Relaxed structures: P21/c MoO2(010) on Cmcm ScSi(001)

5 cells of MoO2(010) on 7 of ScSi(001), with [102] along [010]; the film is strained by +1.9% and +0.4% in the plane and −1.2% along its normal. The learned potential PET-MAD placed the film on the substrate, for up to three pairs of terminations. DFT then relaxed up to 6 Å on each side of the interface, with the rest of the substrate held and the rest of the film rigid, and the same atoms of each slab alone.

The interface (50 Mo, 100 O, 49 Sc and 49 Si atoms), relaxed in r2SCAN+rVV10:
248
Lattice="0 9.8849 0 -13.951 4.9425 0 0 0 38.4" pbc="T T F"
Si -11.957 5.537 6.999
Si -7.971 5.537 6.999
Si -3.986 5.537 6.999
Si 0.001 5.537 6.999
Si -9.964 10.479 6.999
Si -5.979 10.479 6.999
Si -1.992 10.479 6.999
Sc -9.966 3.578 7.122
Sc -5.98 3.578 7.122
Sc -1.994 3.578 7.122
Sc -11.959 8.52 7.122
Sc -7.973 8.52 7.122
Sc -3.987 8.52 7.122
Sc 0 8.52 7.122
Sc 0.001 1.357 8.875
Si -7.971 4.139 8.909
Si -3.986 4.139 8.909
Si 0.001 4.139 8.909
Sc -9.964 6.299 8.875
Sc -5.978 6.299 8.875
Sc -1.992 6.299 8.875
Si -9.964 9.082 8.909
Si -5.979 9.082 8.909
Si -1.992 9.082 8.909
Sc -11.957 11.242 8.875
Sc -7.971 11.242 8.875
Sc -3.985 11.242 8.875
Si -11.957 14.024 8.909
Si -1.993 0.769 10.741
Sc -9.965 3.531 10.74
Sc -5.979 3.53 10.74
Sc -1.993 3.531 10.74
Si -11.958 5.711 10.741
Si -7.972 5.711 10.741
Si -3.986 5.711 10.741
Si 0 5.711 10.741
Sc -11.958 8.473 10.74
Sc -7.972 8.473 10.74
Sc -3.986 8.473 10.74
Sc 0 8.473 10.74
Si -9.965 10.654 10.741
Si -5.979 10.654 10.741
Sc 0 1.376 12.554
Si -7.972 4.145 12.554
Si -3.986 4.145 12.554
Si 0 4.145 12.554
Sc -9.965 6.319 12.554
Sc -5.979 6.319 12.554
Sc -1.993 6.319 12.554
Si -9.965 9.088 12.554
Si -5.979 9.088 12.554
Si -1.993 9.088 12.554
Sc -11.958 11.261 12.554
Sc -7.972 11.261 12.554
Sc -3.986 11.261 12.554
Si -11.958 14.03 12.554
Si -1.979 0.848 14.344
Si -3.969 5.784 14.313
Sc -6.056 3.593 14.399
Sc -1.937 3.587 14.385
Si -11.916 5.78 14.439
Sc -8.019 8.534 14.379
Sc -3.966 8.553 14.358
Si -13.916 10.709 14.423
Si -9.976 10.747 14.437
Si -6.029 10.7 14.387
Sc -13.946 13.483 14.399
Sc -9.94 3.627 14.486
Si -7.983 5.767 14.459
Sc -11.946 8.552 14.476
Sc -4.001 1.437 16.051
Si -4.03 4.18 16.064
Sc -13.94 6.409 16.121
Sc -5.876 6.388 16.087
Sc -2.001 6.45 16.063
Si -6.077 9.069 16.164
Si -1.983 9.258 16.18
Sc -7.982 11.395 16.236
Si -9.921 9.239 16.316
Sc -11.972 11.325 16.319
Si -11.99 14.106 16.319
Si -0.005 4.274 16.39
Sc -9.965 6.319 16.42
Si -7.909 4.381 16.451
Sc -2.201 3.366 17.83
Si -3.777 5.733 17.839
Sc -3.974 8.537 17.83
Si -6.052 10.629 17.924
Sc -0.191 8.534 18.141
Si -12.269 5.726 18.192
Sc -11.685 8.441 18.221
Sc -5.656 3.533 18.335
Si -0.926 5.696 18.332
Si -9.758 10.791 18.261
Si -7.04 5.926 18.369
Sc -8.064 8.632 18.574
Si -3.914 11.182 18.741
Sc -10.628 13.53 18.856
O -9.957 7.655 19.223
O -3.723 4.806 19.287
O -12.668 12.611 19.308
O -6.433 9.754 19.404
O -1.66 2.602 19.548
O -7.176 2.698 19.472
O -4.424 7.622 19.549
O -9.197 4.769 19.554
O -0.819 9.74 19.591
O -12.086 9.681 19.654
Mo -1.788 4.489 20.439
Mo -10.153 9.381 20.441
Mo -7.411 4.439 20.497
Mo -8.727 6.461 20.522
Mo -4.588 9.423 20.539
Mo -11.547 11.367 20.536
Mo -12.914 14.393 20.471
Mo -0.422 1.544 20.64
Mo -5.911 11.478 20.609
Mo -3.195 6.533 20.662
O -8.443 8.425 21.203
O -11.21 13.378 21.226
O -5.7 3.479 21.384
O -0.155 3.487 21.384
O -2.93 8.408 21.44
O -7.099 6.098 21.537
O -1.517 6.129 21.539
O -12.655 6.155 21.519
O -9.883 11.045 21.492
O -4.334 11.017 21.679
O -8.424 3.567 21.895
O -2.877 3.573 21.865
O -4.401 5.899 21.945
O -9.989 5.975 21.946
O -11.196 8.514 21.878
O -5.667 8.496 21.871
O -0.02 8.527 21.885
O -1.568 0.986 22.003
O -12.77 10.932 21.979
O -7.224 10.882 21.959
Mo -4.519 4.034 22.884
Mo -10.104 4.051 22.852
Mo -12.889 8.992 22.854
Mo -7.324 8.998 22.851
Mo -1.704 8.97 22.89
Mo -3.158 1.968 22.993
Mo -11.52 6.915 22.973
Mo -5.975 6.9 22.97
Mo -0.349 6.908 22.978
Mo -8.759 11.831 22.957
O -11.687 5.011 23.82
O -6.099 5.018 23.845
O -0.515 5.024 23.846
O -8.903 9.939 23.816
O -7.623 7.344 23.949
O -3.281 9.964 23.882
O -10.414 12.284 23.939
O -4.806 2.405 23.996
O -13.183 7.343 23.955
O -2.01 7.328 23.976
O -9.007 4.859 24.259
O -3.417 4.87 24.265
O -11.79 9.808 24.258
O -6.211 9.803 24.254
O -0.624 9.807 24.271
O -1.901 2.566 24.392
O -10.288 7.497 24.389
O -4.709 7.496 24.371
O -13.075 12.445 24.395
O -7.503 12.434 24.371
Mo -7.345 4.432 25.269
Mo -1.765 4.432 25.269
Mo -10.136 9.374 25.269
Mo -4.555 9.374 25.269
Mo -12.926 14.317 25.269
Mo -0.356 1.577 25.351
Mo -8.727 6.519 25.351
Mo -3.147 6.519 25.351
Mo -11.517 11.461 25.351
Mo -5.937 11.461 25.351
O -5.803 3.438 26.293
O -0.223 3.438 26.293
O -8.594 8.381 26.293
O -3.013 8.381 26.293
O -11.384 13.323 26.293
O -12.671 6.068 26.38
O -7.091 6.068 26.38
O -1.51 6.068 26.38
O -9.881 11.011 26.38
O -4.3 11.011 26.38
O -8.476 3.614 26.668
O -2.895 3.614 26.668
O -11.266 8.556 26.668
O -5.686 8.556 26.668
O -0.105 8.556 26.668
O -1.608 0.965 26.784
O -9.978 5.908 26.784
O -4.398 5.908 26.784
O -12.768 10.85 26.784
O -7.188 10.85 26.784
Mo -3.185 1.948 27.723
Mo -10.111 4.056 27.664
Mo -4.53 4.056 27.664
Mo -11.556 6.891 27.723
Mo -5.975 6.891 27.723
Mo -0.395 6.891 27.723
Mo -12.901 8.998 27.664
Mo -7.321 8.998 27.664
Mo -1.74 8.998 27.664
Mo -8.765 11.833 27.723
O -11.672 5.053 28.729
O -6.091 5.053 28.729
O -0.511 5.053 28.729
O -8.882 9.996 28.729
O -3.301 9.996 28.729
O -4.798 2.39 28.806
O -13.168 7.333 28.806
O -7.588 7.333 28.806
O -2.007 7.333 28.806
O -10.378 12.275 28.806
O -1.989 2.517 29.248
O -9.013 4.841 29.163
O -3.432 4.841 29.163
O -10.36 7.46 29.248
O -4.78 7.46 29.248
O -11.803 9.784 29.163
O -6.223 9.784 29.163
O -0.642 9.784 29.163
O -13.15 12.402 29.248
O -7.57 12.402 29.248
Mo -7.268 4.362 30.008
Mo -1.688 4.362 30.008
Mo -10.058 9.305 30.008
Mo -4.478 9.305 30.008
Mo -12.849 14.247 30.008
Mo -0.307 1.631 30.12
Mo -8.678 6.573 30.12
Mo -3.097 6.573 30.12
Mo -11.468 11.515 30.12
Mo -5.888 11.515 30.12
O -6.103 3.291 31.101
O -0.523 3.291 31.101
O -8.893 8.233 31.101
O -3.313 8.233 31.101
O -11.683 13.176 31.101
O -13.462 5.466 31.445
O -7.882 5.466 31.445
O -2.301 5.466 31.445
O -10.672 10.409 31.445
O -5.092 10.409 31.445

The strained slab of P21/c MoO2(010) alone (50 Mo and 100 O atoms), relaxed in r2SCAN+rVV10:
150
Lattice="0 9.8849 0 -13.951 4.9425 0 0 0 25.6" pbc="T T F"
O -13.481 5.543 6.678
O -7.901 5.543 6.678
O -2.32 5.543 6.678
O -10.691 10.486 6.678
O -5.111 10.486 6.678
O -7.213 2.592 7.136
O -1.633 2.592 7.136
O -10.003 7.534 7.136
O -4.423 7.534 7.136
O -12.794 12.477 7.136
Mo -7.237 4.319 7.935
Mo -1.656 4.319 7.935
Mo -10.027 9.262 7.935
Mo -4.446 9.262 7.935
Mo -12.817 14.204 7.935
Mo -0.307 1.603 8.107
Mo -8.678 6.545 8.107
Mo -3.098 6.545 8.107
Mo -11.468 11.488 8.107
Mo -5.888 11.488 8.107
O -5.534 3.441 8.79
O -13.905 8.383 8.79
O -8.324 8.383 8.79
O -2.744 8.383 8.79
O -11.115 13.325 8.79
O -12.533 6.076 8.982
O -6.953 6.076 8.982
O -1.372 6.076 8.982
O -9.743 11.018 8.982
O -4.163 11.018 8.982
O -1.472 0.912 9.401
O -8.3 3.6 9.359
O -2.719 3.6 9.358
O -9.842 5.855 9.401
O -4.262 5.855 9.401
O -11.09 8.542 9.358
O -5.51 8.542 9.358
O -12.632 10.797 9.401
O -7.052 10.797 9.401
O -13.88 13.485 9.358
Mo -3.041 1.916 10.429
Mo -9.943 4.014 10.394
Mo -4.363 4.014 10.394
Mo -11.411 6.858 10.429
Mo -5.831 6.858 10.429
Mo -0.25 6.858 10.429
Mo -12.733 8.956 10.394
Mo -7.153 8.956 10.394
Mo -1.573 8.956 10.394
Mo -8.621 11.801 10.429
O -11.539 4.979 11.312
O -5.959 4.979 11.312
O -0.378 4.979 11.312
O -8.749 9.922 11.312
O -3.168 9.922 11.312
O -4.667 2.347 11.45
O -13.038 7.289 11.45
O -7.457 7.289 11.45
O -1.877 7.289 11.45
O -10.247 12.232 11.45
O -1.77 2.509 11.843
O -8.857 4.819 11.762
O -3.276 4.82 11.762
O -10.14 7.451 11.843
O -4.56 7.451 11.843
O -11.647 9.762 11.762
O -6.067 9.762 11.762
O -0.486 9.762 11.762
O -12.93 12.394 11.843
O -7.35 12.394 11.843
Mo -0.217 1.532 12.841
Mo -7.206 4.387 12.759
Mo -1.625 4.387 12.759
Mo -8.587 6.474 12.841
Mo -3.007 6.474 12.841
Mo -9.996 9.329 12.759
Mo -4.415 9.329 12.759
Mo -11.378 11.417 12.841
Mo -5.797 11.417 12.841
Mo -12.786 14.272 12.759
O -5.664 3.393 13.783
O -0.083 3.393 13.783
O -8.454 8.336 13.783
O -2.873 8.336 13.783
O -11.244 13.278 13.783
O -12.531 6.023 13.87
O -6.951 6.023 13.87
O -1.37 6.023 13.87
O -9.741 10.966 13.87
O -4.161 10.966 13.87
O -8.336 3.569 14.158
O -2.756 3.569 14.158
O -11.126 8.511 14.158
O -5.546 8.511 14.158
O -13.916 13.454 14.158
O -1.468 0.921 14.274
O -9.839 5.863 14.274
O -4.258 5.863 14.274
O -12.629 10.805 14.274
O -7.048 10.805 14.274
Mo -3.045 1.904 15.213
Mo -9.971 4.011 15.154
Mo -4.391 4.011 15.154
Mo -11.416 6.846 15.213
Mo -5.835 6.846 15.213
Mo -0.255 6.846 15.213
Mo -12.761 8.953 15.154
Mo -7.181 8.953 15.154
Mo -1.601 8.953 15.154
Mo -8.626 11.789 15.213
O -11.532 5.008 16.219
O -5.952 5.009 16.219
O -0.371 5.008 16.219
O -8.742 9.951 16.219
O -3.162 9.951 16.219
O -4.658 2.345 16.297
O -13.028 7.288 16.297
O -7.448 7.288 16.297
O -1.868 7.288 16.297
O -10.238 12.23 16.297
O -1.85 2.473 16.739
O -8.873 4.796 16.653
O -3.293 4.796 16.653
O -10.22 7.415 16.739
O -4.64 7.415 16.739
O -11.663 9.739 16.653
O -6.083 9.739 16.653
O -0.502 9.739 16.653
O -13.011 12.357 16.739
O -7.43 12.357 16.739
Mo -7.128 4.317 17.498
Mo -1.548 4.318 17.498
Mo -9.919 9.26 17.498
Mo -4.338 9.26 17.498
Mo -12.709 14.203 17.498
Mo -0.168 1.586 17.61
Mo -8.538 6.528 17.61
Mo -2.958 6.528 17.61
Mo -11.328 11.471 17.61
Mo -5.748 11.471 17.61
O -5.963 3.246 18.592
O -0.383 3.246 18.592
O -8.754 8.188 18.592
O -3.173 8.188 18.592
O -11.544 13.131 18.592
O -13.323 5.421 18.936
O -7.742 5.421 18.936
O -2.162 5.421 18.936
O -10.533 10.364 18.936
O -4.952 10.364 18.936
